Relaxed surfaces of Au3Al2Ga4 (Immm)

Miller indices refer to the conventional cell with roughly a = 4.3 Å, b = 12.8 Å, c = 6.0 Å. A slab's termination, or an adsorbate's site, needn't be the most stable one. Unless it was free, the lattice is the bulk crystal's, which may come from another functional.

A (101) slab (6 Al, 9 Au and 12 Ga atoms), relaxed in r2SCAN:
27
Lattice="7.4398 0 0 -3.7428 6.4298 0 0 0 22.9018" pbc="T T F"
Ga 3.667 2.043 7.101
Ga -0.079 4.197 7.101
Al 3.654 6.355 7.294
Au 1.188 2.066 7.948
Au 4.857 4.218 7.907
Au 1.202 6.319 7.907
Ga 6.128 2.082 8.793
Al 2.408 4.187 8.803
Ga -1.283 6.343 8.793
Al 1.183 2.057 10.535
Ga 4.892 4.181 10.553
Ga 1.153 6.331 10.553
Au 6.189 2.02 11.451
Au 2.41 4.192 11.451
Au -1.368 6.364 11.451
Ga 3.668 2.053 12.348
Ga -0.071 4.203 12.348
Al 3.638 6.327 12.367
Ga 6.104 2.041 14.108
Al 2.413 4.197 14.099
Ga -1.307 6.302 14.108
Au 3.619 2.065 14.994
Au -0.036 4.166 14.994
Au 3.633 6.318 14.954
Al 1.166 2.029 15.607
Ga 4.9 4.187 15.8
Ga 1.154 6.341 15.8

A (031) slab (6 Al, 9 Au and 12 Ga atoms), relaxed in r2SCAN:
27
Lattice="4.2347 0 0 2.1173 11.1814 0 0 0 23.0458" pbc="T T F"
Ga 2.115 6.118 7.035
Ga 4.234 2.399 7.167
Al 4.233 9.89 7.356
Au 4.235 7.398 7.882
Au 2.119 3.658 7.984
Au 2.117 11.135 8.028
Ga 2.117 8.622 8.842
Al 2.117 1.224 8.881
Ga 4.236 4.955 8.869
Al 2.119 3.756 10.571
Ga 4.235 7.408 10.568
Ga 2.118 11.171 10.658
Au 2.118 1.312 11.508
Au 4.235 4.974 11.523
Au 2.117 8.636 11.537
Ga 4.234 9.958 12.388
Ga 4.234 2.54 12.478
Al 2.116 6.192 12.474
Ga 2.117 1.326 14.204
Ga 4.233 4.993 14.176
Al 2.118 8.724 14.165
Au 4.235 9.994 15.018
Au 2.116 6.29 15.062
Au 4.234 2.55 15.164
Al 4.236 0.059 15.69
Ga 4.236 7.549 15.879
Ga 2.12 3.83 16.011

A (010) slab (4 Al, 6 Au and 8 Ga atoms), relaxed in r2SCAN:
18
Lattice="4.2347 0 0 0 6.0892 0 0 0 24.9783" pbc="T T F"
Ga 0 1.416 7.005
Ga 0 4.674 7.005
Au 2.117 3.045 7.185
Al 2.117 1.501 9.224
Al 2.117 4.588 9.224
Au 0 0 9.316
Au 2.117 3.045 11.336
Ga 0 1.507 11.432
Ga 0 4.582 11.432
Ga 2.117 1.537 13.546
Ga 2.117 4.552 13.546
Au 0 0 13.642
Au 2.117 3.045 15.662
Al 0 1.543 15.754
Al 0 4.546 15.754
Au 0 0 17.793
Ga 2.117 1.629 17.973
Ga 2.117 4.46 17.973

A (051) slab (10 Al, 15 Au and 20 Ga atoms), relaxed in r2SCAN:
45
Lattice="4.2347 0 0 2.1173 16.5329 0 0 0 26.5268" pbc="T T F"
Ga 4.23 2.474 7.42
Au 2.112 3.877 7.982
Al 4.228 15.235 8.094
Ga 4.228 5.384 8.356
Au 4.226 0.088 8.476
Ga 2.112 11.455 8.687
Al 2.109 1.481 9.048
Au 4.229 12.905 9.173
Ga 4.231 7.782 9.359
Ga 2.112 14.32 9.786
Au 2.112 9.181 10.045
Al 2.111 4.319 10.455
Ga 4.228 10.651 10.62
Ga 4.231 0.507 11.073
Au 4.228 5.648 11.108
Al 2.11 7.076 11.5
Au 2.113 1.976 11.609
Ga 4.236 13.357 11.789
Ga 4.231 3.355 12.312
Au 2.12 14.729 12.465
Al 2.117 9.844 12.582
Ga 4.237 16.193 12.917
Au 4.235 11.213 13.263
Ga 4.232 6.234 13.61
Al 2.117 12.583 13.945
Au 2.115 7.698 14.062
Ga 2.121 2.539 14.215
Ga 4.233 9.07 14.738
Au 4.239 3.918 14.918
Al 2.124 15.35 15.026
Au 2.124 0.246 15.419
Ga 2.121 5.387 15.454
Ga 4.241 11.775 15.907
Al 4.241 1.575 16.071
Au 2.123 13.246 16.482
Ga 2.123 8.107 16.741
Ga 4.239 14.645 17.168
Au 4.24 9.522 17.354
Al 4.243 4.413 17.479
Ga 2.123 10.972 17.84
Au 2.126 5.806 18.051
Ga 2.124 0.51 18.171
Al 4.241 7.192 18.433
Au 4.24 2.017 18.545
Ga 2.122 3.42 19.107
